Relaxed surfaces of WSr3O6 (R-3)

Miller indices refer to the conventional cell with roughly a = 9.7 Å, c = 11.7 Å. A slab's termination, or an adsorbate's site, needn't be the most stable one. Unless it was free, the lattice is the bulk crystal's, which may come from another functional.

A (21-34) slab (60 O, 30 Sr and 10 W atoms), relaxed in r2SCAN:
100
Lattice="6.8438 0 0 0.4245 21.8382 0 0 0 25.0059" pbc="T T F"
Sr 0.228 6.889 7.796
O 6.106 12.945 7.764
Sr 4.798 2.923 7.877
O 1.853 21.471 7.924
O 2.421 7.259 8.048
O 4.713 10.816 8.024
Sr 3.582 13.053 8.119
O 6.967 9.484 8.198
O 2.659 2.023 8.305
O 6.529 4.59 8.338
O 6.753 17.591 8.252
O 4.781 0.612 8.354
Sr 2.678 9.525 8.384
W 6.465 11.283 8.483
O 1.493 11.732 8.503
O 3.778 15.351 8.517
Sr 6.384 15.389 8.569
Sr 1.713 18.934 8.568
W 2.962 0.173 8.744
O 3.913 20.245 8.933
Sr 6.65 0.278 9.836
Sr 5.239 18.437 9.807
O 4.397 4.239 9.916
O 5.845 6.603 9.926
Sr 3.327 6.485 10.054
O 1.457 14.941 10.079
O 2.916 17.388 10.079
W 6.259 4.699 10.208
O 6.28 11.354 10.285
W 3.302 15.553 10.327
O 6.66 2.826 10.433
O 2.414 0.473 10.456
O 3.693 13.559 10.521
Sr 2.339 2.981 10.558
O 1.251 5.174 10.588
O 3.45 9.029 10.628
O 5.138 15.929 10.737
O 7.199 19.799 10.653
Sr 5.973 8.848 10.757
Sr 1.504 12.641 11.014
O 4.837 19.55 12.043
O 5.754 0.062 12.126
O 5.916 4.881 12.125
Sr 4.851 12.159 12.132
O 1.126 8.651 12.166
O 2.796 15.776 12.216
Sr 7.095 15.773 12.2
Sr 2.687 18.353 12.348
O 2.641 11.014 12.42
W 2.997 9.119 12.503
W 6.632 20.038 12.503
O 3.354 7.225 12.586
Sr 3.732 21.724 12.658
O 3.199 2.463 12.79
Sr 5.743 2.466 12.806
O 4.869 9.588 12.84
Sr 1.144 6.08 12.874
O 6.923 13.358 12.881
O 7.085 18.176 12.88
O 1.582 20.527 12.963
Sr 4.491 5.598 13.991
Sr 6.866 9.391 14.249
O 0.857 2.309 14.269
O 2.545 9.21 14.378
O 4.743 13.065 14.418
Sr 3.656 15.257 14.448
O 6.064 20.278 14.353
O 2.302 4.68 14.485
O 6.179 15.412 14.572
O 3.581 17.766 14.55
W 2.693 2.685 14.678
O 6.558 6.885 14.721
W 6.579 13.539 14.797
O 3.079 0.85 14.927
O 4.538 3.297 14.927
Sr 2.667 11.753 14.951
O 6.994 11.635 15.08
O 1.598 14 15.09
Sr 6.189 17.96 15.17
Sr 1.18 21.64 15.199
O 2.506 19.832 16.073
W 3.033 18.065 16.262
Sr 6.455 2.849 16.437
Sr 4.706 21.143 16.438
O 2.217 2.888 16.489
O 4.502 6.506 16.503
W 6.374 6.955 16.522
Sr 3.317 8.714 16.622
O 6.309 13.649 16.668
O 3.336 16.216 16.701
O 1.214 17.627 16.651
O 6.085 0.647 16.753
O 5.872 8.755 16.808
Sr 2.413 5.186 16.887
O 1.282 7.422 16.982
O 3.574 10.979 16.957
Sr 1.197 15.316 17.129
O 4.566 18.606 17.082
O 6.732 5.294 17.242
Sr 5.766 11.35 17.21

A (01-12) slab (36 O, 18 Sr and 6 W atoms), relaxed in r2SCAN:
60
Lattice="6.8438 0 0 0 9.8275 0 0 0 28.4579" pbc="T T F"
O 6.698 9.072 7.817
O 3.6 3.982 7.881
Sr 6.076 3.934 8.062
Sr 5.061 7.412 8.213
O 5.85 1.734 8.516
O 2.829 6.566 8.526
Sr 3.413 1.667 8.641
O 1.217 4.363 9.337
O 4.48 9.385 9.33
W 6.415 0.152 9.372
W 3.05 4.948 9.434
O 1.394 0.674 9.584
O 5.011 5.431 9.588
Sr 2.436 8.362 10.31
O 6.749 8.259 10.369
O 3.399 3.292 10.474
O 6.07 0.985 11.144
Sr 0.044 5.856 11.068
O 2.587 5.918 11.067
Sr 1.191 2.462 11.311
Sr 4.608 2.461 12.453
O 6.593 3.956 12.598
O 3.226 8.848 12.608
Sr 5.83 8.925 12.66
O 2.382 1.624 13.243
O 5.763 6.474 13.178
Sr 3.283 6.446 13.35
O 4.369 4.331 14.118
W 2.785 0 14.229
W 6.207 4.914 14.229
O 0.941 9.235 14.177
O 4.629 0.593 14.281
O 1.202 5.496 14.34
Sr 2.287 3.381 15.108
O 3.189 8.203 15.215
O 6.651 3.353 15.28
Sr 6.584 0.902 15.798
O 2.345 0.979 15.849
O 5.821 5.872 15.86
Sr 0.962 7.366 16.005
Sr 4.379 7.365 17.147
O 6.344 8.843 17.314
O 2.983 3.909 17.391
Sr 5.526 3.972 17.39
O 2.172 6.535 17.983
Sr 3.134 1.466 18.148
O 5.665 1.568 18.088
O 0.56 4.397 18.869
O 4.176 9.153 18.874
W 2.52 4.88 19.024
O 1.09 0.442 19.128
O 4.354 5.465 19.121
W 5.999 9.676 19.086
Sr 2.157 8.16 19.817
O 2.742 3.261 19.932
O 6.564 8.094 19.941
Sr 0.509 2.416 20.245
Sr 6.338 5.893 20.396
O 5.716 0.756 20.64
O 1.97 5.846 20.577

A (11-23) slab (48 O, 24 Sr and 8 W atoms), relaxed in r2SCAN with the first 29 atoms held:
80
Lattice="6.8438 0 0 0.2122 15.4904 0 0 0 27.4283" pbc="T T F"
O 1.201 0.81 11.554
O 2.532 11.559 11.572
Sr 2.516 14.064 11.613
Sr 4.599 7.853 11.834
O 6.872 13.978 11.786
O 2.371 6.805 12.296
O 6.597 9.225 12.424
O 0.944 4.397 12.531
W 2.785 4.966 12.762
O 4.627 5.535 12.993
O 5.817 0.707 13.1
O 3.199 3.128 13.228
Sr 0.971 2.079 13.69
O 5.754 11.445 13.738
Sr 3.266 11.359 13.911
O 4.369 9.123 13.97
O 3.251 13.864 13.952
Sr 5.84 13.9 14.055
W 6.207 9.642 14.272
Sr 6.574 5.384 14.488
O 2.32 5.42 14.591
Sr 2.304 7.925 14.633
O 1.201 10.162 14.573
O 6.66 7.84 14.805
Sr 4.387 1.715 14.853
O 2.159 0.667 15.316
O 6.385 3.087 15.443
O 0.944 13.749 15.55
W 2.785 14.318 15.781
O 5.868 8.169 7.6
Sr 3.323 8.29 7.86
O 3.592 10.678 7.931
O 4.516 6.062 7.98
Sr 6.02 10.425 8.209
O 1.267 7.01 8.327
O 6.771 4.72 8.415
W 6.264 6.513 8.446
Sr 0.145 2.045 8.541
O 2.337 2.482 8.687
Sr 2.525 4.773 8.667
Sr 4.94 13.89 9.124
O 2.729 12.904 9.283
O 6.743 15.362 9.408
O 1.211 10.507 9.463
W 3.018 11.145 9.735
O 4.95 11.606 10.01
O 3.461 9.19 10.122
O 6.109 6.811 10.212
O 5.78 2.102 10.673
Sr 3.238 2.031 10.848
Sr 1.265 8.267 10.823
O 3.294 4.564 10.9
O 4.561 15.257 10.953
Sr 5.806 4.442 11.165
W 6.234 0.299 11.299
Sr 6.838 11.507 11.608
O 4.649 14.933 15.941
O 5.757 10.042 16.06
O 3.223 12.479 16.168
O 3.364 7.411 16.696
Sr 0.898 11.501 16.714
O 5.854 5.328 16.916
O 4.304 2.81 17.036
Sr 3.314 4.996 16.962
Sr 5.803 7.827 17.175
W 6.168 3.288 17.424
O 2.237 9.646 17.4
O 1.199 3.834 17.646
Sr 6.534 14.62 17.565
O 2.381 14.694 17.566
Sr 2.268 1.594 17.697
O 6.688 1.558 17.785
Sr 4.335 11.175 17.917
O 6.185 12.445 18.155
W 2.645 8.056 18.288
O 0.819 7.862 18.734
O 2.82 6.282 18.957
O 5.752 3.815 19.102
O 4.053 8.797 19.129
Sr 0.582 5.515 19.334
